Relaxed structures from a DFT study of these cases:
- a 2-atom Pd cluster on Ru(0001)
- a single Pd adatom on Ru(0001)
- a 3-atom Pd cluster on Ru(0001)
- a 4-atom Pd cluster on Ru(0001)
- a 5-atom Pd cluster on Ru(0001)
- a 6-atom Pd cluster on Ru(0001)

They can include metastable forms and reference structures, such as a clean host or a free molecule. Learned potentials proposed many of the starting structures, and made any amorphous part.

A slab (Pd6Ru64), relaxed in RPBE with the first 32 atoms held:
70
Lattice="10.9376 0 0 5.4688 9.4723 0 0 0 25.2491" pbc="T T F"
Ru 0 0 2.028
Ru 2.735 0 2.028
Ru 5.469 0 2.028
Ru 8.203 0 2.028
Ru 1.367 2.368 2.028
Ru 4.102 2.368 2.028
Ru 6.837 2.368 2.028
Ru 9.57 2.368 2.028
Ru 2.735 4.737 2.028
Ru 5.469 4.737 2.028
Ru 8.203 4.737 2.028
Ru 10.937 4.737 2.028
Ru 4.102 7.104 2.028
Ru 6.836 7.104 2.028
Ru 9.57 7.104 2.028
Ru 12.305 7.104 2.028
Ru 2.735 1.579 4.185
Ru 5.469 1.579 4.185
Ru 8.203 1.579 4.185
Ru 10.937 1.579 4.185
Ru 4.102 3.947 4.185
Ru 6.836 3.947 4.185
Ru 9.57 3.947 4.185
Ru 12.305 3.947 4.185
Ru 5.469 6.315 4.185
Ru 8.203 6.315 4.185
Ru 10.937 6.315 4.185
Ru 13.672 6.315 4.185
Ru 6.837 8.683 4.185
Ru 9.57 8.683 4.185
Ru 12.305 8.683 4.185
Ru 15.039 8.683 4.185
Ru 10.937 0.002 6.319
Ru 4.095 2.372 6.334
Ru 6.842 2.372 6.334
Ru 9.573 2.375 6.34
Ru 12.302 2.375 6.34
Ru 5.469 4.743 6.328
Ru 8.21 4.736 6.34
Ru 13.665 4.736 6.34
Ru 6.837 7.103 6.319
Ru 9.575 7.098 6.34
Ru 12.3 7.098 6.34
Ru 15.038 7.104 6.32
Ru 8.197 9.469 6.328
Ru 10.937 9.465 6.334
Ru 13.678 9.469 6.329
Ru 10.938 4.736 6.354
Ru 2.705 1.595 8.434
Ru 8.232 1.595 8.434
Ru 10.938 1.575 8.424
Ru 9.566 3.944 8.426
Ru 12.309 3.945 8.427
Ru 4.072 3.963 8.434
Ru 6.864 3.964 8.434
Ru 8.2 6.317 8.424
Ru 10.938 6.32 8.427
Ru 13.676 6.317 8.424
Ru 5.469 6.351 8.411
Ru 9.57 8.65 8.434
Ru 12.304 8.65 8.434
Ru 6.804 8.665 8.411
Ru 15.07 8.665 8.411
Ru 5.469 1.579 8.462
Pd 4.046 2.398 10.638
Pd 6.887 2.399 10.638
Pd 5.466 4.799 10.566
Pd 8.146 9.44 10.566
Pd 10.935 9.41 10.638
Pd 13.724 9.44 10.566

A slab (Pd6Ru64), relaxed in PBEsol with the first 32 atoms held:
70
Lattice="10.7644 0 0 5.3822 9.3222 0 0 0 24.8492" pbc="T T F"
Ru 0 0 1.996
Ru 2.692 0 1.996
Ru 5.382 0 1.996
Ru 8.073 0 1.996
Ru 1.345 2.33 1.996
Ru 4.037 2.33 1.996
Ru 6.728 2.33 1.996
Ru 9.419 2.33 1.996
Ru 2.692 4.662 1.996
Ru 5.382 4.662 1.996
Ru 8.073 4.662 1.996
Ru 10.764 4.662 1.996
Ru 4.037 6.992 1.996
Ru 6.728 6.992 1.996
Ru 9.419 6.992 1.996
Ru 12.11 6.992 1.996
Ru 2.692 1.554 4.119
Ru 5.382 1.554 4.119
Ru 8.073 1.554 4.119
Ru 10.764 1.554 4.119
Ru 4.037 3.884 4.119
Ru 6.728 3.884 4.119
Ru 9.419 3.884 4.119
Ru 12.11 3.884 4.119
Ru 5.382 6.215 4.119
Ru 8.073 6.215 4.119
Ru 10.764 6.215 4.119
Ru 13.456 6.215 4.119
Ru 6.728 8.546 4.119
Ru 9.419 8.546 4.119
Ru 12.11 8.546 4.119
Ru 14.801 8.546 4.119
Ru 0 0.001 6.224
Ru 4.029 2.335 6.232
Ru 6.735 2.335 6.232
Ru 9.423 2.337 6.239
Ru 12.105 2.337 6.239
Ru 5.382 4.669 6.232
Ru 8.081 4.662 6.239
Ru 13.447 4.662 6.239
Ru 4.035 6.991 6.224
Ru 6.729 6.991 6.224
Ru 9.422 6.984 6.239
Ru 12.106 6.984 6.239
Ru 8.066 9.318 6.233
Ru 10.764 9.314 6.232
Ru 13.462 9.318 6.233
Ru 10.764 4.661 6.254
Ru 10.764 1.549 8.3
Ru 2.661 1.58 8.304
Ru 5.382 1.554 8.323
Ru 8.103 1.58 8.304
Ru 3.998 3.897 8.304
Ru 6.766 3.897 8.304
Ru 9.413 3.881 8.299
Ru 12.116 3.881 8.299
Ru 8.069 6.217 8.3
Ru 10.764 6.221 8.3
Ru 13.459 6.217 8.3
Ru 5.382 6.258 8.294
Ru 6.69 8.524 8.294
Ru 9.427 8.506 8.304
Ru 12.102 8.506 8.304
Ru 14.838 8.524 8.294
Pd 4.006 2.349 10.447
Pd 6.759 2.349 10.447
Pd 5.382 4.678 10.366
Pd 8.058 9.314 10.366
Pd 10.765 9.286 10.447
Pd 13.47 9.314 10.366

A slab (Pd6Ru64), relaxed in RPBE with the first 32 atoms held:
70
Lattice="10.9376 0 0 5.4688 9.4723 0 0 0 25.2491" pbc="T T F"
Ru 0 0 2.028
Ru 2.735 0 2.028
Ru 5.469 0 2.028
Ru 8.203 0 2.028
Ru 1.367 2.368 2.028
Ru 4.102 2.368 2.028
Ru 6.837 2.368 2.028
Ru 9.57 2.368 2.028
Ru 2.735 4.737 2.028
Ru 5.469 4.737 2.028
Ru 8.203 4.737 2.028
Ru 10.937 4.737 2.028
Ru 4.102 7.104 2.028
Ru 6.836 7.104 2.028
Ru 9.57 7.104 2.028
Ru 12.305 7.104 2.028
Ru 2.735 1.579 4.185
Ru 5.469 1.579 4.185
Ru 8.203 1.579 4.185
Ru 10.937 1.579 4.185
Ru 4.102 3.947 4.185
Ru 6.836 3.947 4.185
Ru 9.57 3.947 4.185
Ru 12.305 3.947 4.185
Ru 5.469 6.315 4.185
Ru 8.203 6.315 4.185
Ru 10.937 6.315 4.185
Ru 13.672 6.315 4.185
Ru 6.837 8.683 4.185
Ru 9.57 8.683 4.185
Ru 12.305 8.683 4.185
Ru 15.039 8.683 4.185
Ru 0.002 -0.001 6.327
Ru 4.091 2.367 6.338
Ru 6.844 2.373 6.335
Ru 9.573 2.373 6.339
Ru 12.304 2.372 6.342
Ru 5.468 4.744 6.32
Ru 8.21 4.736 6.339
Ru 10.938 4.736 6.35
Ru 13.666 4.733 6.347
Ru 4.102 7.105 6.325
Ru 6.836 7.106 6.327
Ru 9.573 7.101 6.342
Ru 12.298 7.101 6.347
Ru 8.198 9.469 6.325
Ru 10.931 9.463 6.338
Ru 13.678 9.467 6.32
Ru 2.692 1.565 8.428
Ru 5.454 1.569 8.446
Ru 8.253 1.586 8.434
Ru 10.941 1.568 8.419
Ru 9.559 3.94 8.428
Ru 12.31 3.944 8.432
Ru 4.066 3.969 8.441
Ru 6.867 3.986 8.434
Ru 5.469 6.32 8.416
Ru 8.195 6.322 8.42
Ru 10.938 6.321 8.432
Ru 13.681 6.32 8.429
Ru 12.304 8.64 8.442
Ru 6.839 8.685 8.411
Ru 9.539 8.653 8.427
Ru 15.045 8.681 8.416
Pd 3.988 2.349 10.594
Pd 6.925 2.42 10.583
Pd 5.444 4.759 10.587
Pd 10.864 9.385 10.595
Pd 13.679 9.439 10.586
Pd 5.521 1.612 12.655

A slab (Pd6Ru64), relaxed in PBEsol with the first 32 atoms held:
70
Lattice="10.7644 0 0 5.3822 9.3222 0 0 0 24.8492" pbc="T T F"
Ru 0 0 1.996
Ru 2.692 0 1.996
Ru 5.382 0 1.996
Ru 8.073 0 1.996
Ru 1.345 2.33 1.996
Ru 4.037 2.33 1.996
Ru 6.728 2.33 1.996
Ru 9.419 2.33 1.996
Ru 2.692 4.662 1.996
Ru 5.382 4.662 1.996
Ru 8.073 4.662 1.996
Ru 10.764 4.662 1.996
Ru 4.037 6.992 1.996
Ru 6.728 6.992 1.996
Ru 9.419 6.992 1.996
Ru 12.11 6.992 1.996
Ru 2.692 1.554 4.119
Ru 5.382 1.554 4.119
Ru 8.073 1.554 4.119
Ru 10.764 1.554 4.119
Ru 4.037 3.884 4.119
Ru 6.728 3.884 4.119
Ru 9.419 3.884 4.119
Ru 12.11 3.884 4.119
Ru 5.382 6.215 4.119
Ru 8.073 6.215 4.119
Ru 10.764 6.215 4.119
Ru 13.456 6.215 4.119
Ru 6.728 8.546 4.119
Ru 9.419 8.546 4.119
Ru 12.11 8.546 4.119
Ru 14.801 8.546 4.119
Ru 4.024 2.329 6.237
Ru 6.737 2.336 6.232
Ru 9.424 2.336 6.238
Ru 12.109 2.333 6.243
Ru 5.38 4.67 6.222
Ru 8.081 4.663 6.238
Ru 13.448 4.659 6.247
Ru 4.037 6.992 6.229
Ru 6.727 6.993 6.23
Ru 9.42 6.989 6.243
Ru 12.104 6.987 6.247
Ru 5.383 9.321 6.23
Ru 8.068 9.319 6.228
Ru 10.757 9.312 6.237
Ru 13.462 9.316 6.222
Ru 10.764 4.661 6.251
Ru 2.648 1.538 8.305
Ru 5.372 1.547 8.303
Ru 10.767 1.543 8.295
Ru 8.125 1.564 8.3
Ru 3.997 3.905 8.309
Ru 6.763 3.924 8.3
Ru 9.409 3.879 8.301
Ru 12.114 3.882 8.306
Ru 5.382 6.219 8.298
Ru 8.065 6.222 8.295
Ru 10.764 6.219 8.306
Ru 13.463 6.219 8.307
Ru 6.729 8.547 8.287
Ru 9.386 8.516 8.304
Ru 12.107 8.501 8.31
Ru 14.806 8.543 8.298
Pd 3.954 2.306 10.398
Pd 6.818 2.383 10.385
Pd 5.362 4.638 10.391
Pd 10.702 9.265 10.4
Pd 13.426 9.316 10.389
Pd 5.456 1.6 12.391
